Relaxed structures: P63mc PbI2(0001) [4H polytype] on P63/mmc MoSe2(0001)

4 cells of PbI2(0001) on 7 of MoSe2(0001), with [2-1-10] along [5-4-10]; the film is strained by −4.2% and −4.2% in the plane and +4.1% along its normal. The learned potential PET-MAD placed the film on the substrate, for up to three pairs of terminations. DFT then relaxed up to 6 Å on each side of the interface, with the rest of the substrate held and the rest of the film rigid, and the same atoms of each slab alone.

The interface (32 I, 28 Mo, 16 Pb and 56 Se atoms), relaxed in r2SCAN+rVV10:
132
Lattice="-1.655 8.5995 0 -6.6199 -5.733 0 0 0 67.2" pbc="T T F"
Se -6.615 -1.911 7.289
Se -3.305 -1.911 7.289
Se -4.96 0.955 7.289
Se -1.65 0.955 7.289
Se -6.615 3.822 7.289
Se -3.305 3.822 7.289
Se -1.65 6.688 7.289
Mo -6.617 -3.823 8.944
Mo -4.962 -0.956 8.944
Mo -1.652 -0.956 8.944
Mo -6.617 1.91 8.944
Mo -3.307 1.91 8.944
Mo -4.962 4.777 8.944
Mo -1.652 4.777 8.944
Se -6.617 -1.912 10.593
Se -3.307 -1.912 10.593
Se -4.962 0.954 10.593
Se -1.653 0.954 10.593
Se -6.617 3.821 10.593
Se -3.308 3.821 10.593
Se -1.653 6.687 10.593
Se -6.62 -3.822 13.878
Se -4.965 -0.955 13.878
Se -1.655 -0.956 13.878
Se -6.62 1.911 13.878
Se -3.31 1.911 13.878
Se -4.965 4.777 13.878
Se -1.655 4.777 13.878
Mo -6.62 -1.911 15.537
Mo -3.31 -1.911 15.537
Mo -4.965 0.956 15.537
Mo -1.655 0.955 15.537
Mo -6.62 3.822 15.537
Mo -3.31 3.822 15.537
Mo -1.655 6.689 15.537
Se -6.62 -3.822 17.196
Se -4.965 -0.955 17.196
Se -1.655 -0.956 17.196
Se -6.62 1.911 17.196
Se -3.31 1.911 17.196
Se -4.965 4.777 17.196
Se -1.655 4.777 17.196
Se -6.62 -1.911 20.441
Se -3.31 -1.911 20.441
Se -4.965 0.956 20.441
Se -1.655 0.955 20.441
Se -6.62 3.822 20.441
Se -3.31 3.822 20.441
Se -1.655 6.689 20.441
Mo -6.62 -3.822 22.1
Mo -4.965 -0.955 22.1
Mo -1.655 -0.956 22.1
Mo -6.62 1.911 22.1
Mo -3.31 1.911 22.1
Mo -4.965 4.777 22.1
Mo -1.655 4.777 22.1
Se -6.62 -1.911 23.759
Se -3.31 -1.911 23.759
Se -4.965 0.956 23.759
Se -1.655 0.955 23.759
Se -6.62 3.822 23.759
Se -3.31 3.822 23.759
Se -1.655 6.689 23.759
Se -6.625 -3.816 27.025
Se -4.973 -0.947 27.023
Se -1.662 -0.947 27.017
Se -6.621 1.919 27.023
Se -3.316 1.914 27.024
Se -4.971 4.78 27.018
Se -1.657 4.783 27.018
Mo -6.625 -1.906 28.681
Mo -3.317 -1.908 28.673
Mo -4.971 0.961 28.686
Mo -1.661 0.961 28.68
Mo -6.625 3.827 28.682
Mo -3.313 3.826 28.675
Mo -1.661 6.696 28.672
Se -6.626 -3.816 30.343
Se -4.969 -0.954 30.34
Se -1.666 -0.954 30.323
Se -6.631 1.919 30.339
Se -3.312 1.919 30.341
Se -4.962 4.781 30.328
Se -1.66 4.793 30.326
I -5.119 0.954 33.931
I -4.321 -3.326 33.956
I -0.955 -0.46 33.968
I -1.821 3.795 33.959
Pb -3.463 -0.946 35.928
Pb -7.597 0.471 35.929
Pb -4.307 3.345 35.925
Pb -6.777 -3.816 35.964
I -5.933 -1.421 37.925
I -2.657 1.444 37.92
I -6.781 2.853 37.922
I -3.465 5.733 37.905
I -4.297 -3.335 41.28
I -0.987 -0.468 41.28
I -5.124 0.965 41.28
I -1.814 3.831 41.28
Pb -5.952 -1.424 43.265
Pb -2.642 1.443 43.265
Pb -6.779 2.876 43.265
Pb -3.469 5.743 43.265
I -6.779 -3.814 45.248
I -3.47 -0.948 45.248
I -7.607 0.486 45.248
I -4.297 3.352 45.248
I -4.288 -3.341 48.627
I -0.978 -0.475 48.627
I -5.115 0.958 48.627
I -1.805 3.825 48.627
Pb -6.77 -3.818 50.611
Pb -3.461 -0.951 50.611
Pb -7.598 0.482 50.611
Pb -4.288 3.348 50.611
I -5.943 -1.432 52.599
I -2.633 1.435 52.599
I -6.771 2.868 52.599
I -3.461 5.734 52.599
I -4.298 -3.346 55.958
I -0.988 -0.479 55.958
I -5.125 0.954 55.958
I -1.815 3.82 55.958
Pb -5.947 -1.43 57.936
Pb -2.637 1.437 57.936
Pb -6.774 2.87 57.936
Pb -3.464 5.737 57.936
I -6.773 -3.818 59.921
I -3.463 -0.952 59.921
I -7.6 0.481 59.921
I -4.291 3.348 59.921

The strained slab of P63mc PbI2(0001) [4H polytype] alone (32 I and 16 Pb atoms), relaxed in r2SCAN+rVV10:
48
Lattice="-1.655 8.5995 0 -6.6199 -5.733 0 0 0 40.32" pbc="T T F"
I -4.3 -3.338 7.18
I -0.99 -0.473 7.178
I -5.127 0.959 7.182
I -1.819 3.828 7.179
Pb -6.781 -3.815 9.165
Pb -3.469 -0.948 9.165
Pb -7.608 0.484 9.165
Pb -4.299 3.351 9.166
I -5.953 -1.428 11.148
I -2.644 1.439 11.147
I -6.785 2.872 11.145
I -3.472 5.741 11.15
I -4.302 -3.335 14.501
I -0.992 -0.469 14.501
I -5.13 0.964 14.501
I -1.82 3.831 14.501
Pb -5.957 -1.424 16.486
Pb -2.647 1.442 16.486
Pb -6.785 2.876 16.486
Pb -3.475 5.742 16.486
I -6.785 -3.815 18.47
I -3.475 -0.948 18.47
I -7.612 0.485 18.47
I -4.302 3.352 18.47
I -4.293 -3.342 21.849
I -0.983 -0.475 21.849
I -5.121 0.958 21.849
I -1.811 3.824 21.849
Pb -6.776 -3.818 23.832
Pb -3.466 -0.952 23.832
Pb -7.603 0.481 23.832
Pb -4.293 3.348 23.832
I -5.948 -1.432 25.82
I -2.638 1.434 25.82
I -6.776 2.867 25.82
I -3.466 5.734 25.82
I -4.303 -3.346 29.18
I -0.993 -0.48 29.18
I -5.131 0.953 29.18
I -1.821 3.82 29.18
Pb -5.952 -1.43 31.158
Pb -2.642 1.437 31.158
Pb -6.779 2.87 31.158
Pb -3.47 5.736 31.158
I -6.778 -3.819 33.142
I -3.468 -0.952 33.142
I -7.606 0.481 33.142
I -4.296 3.347 33.142
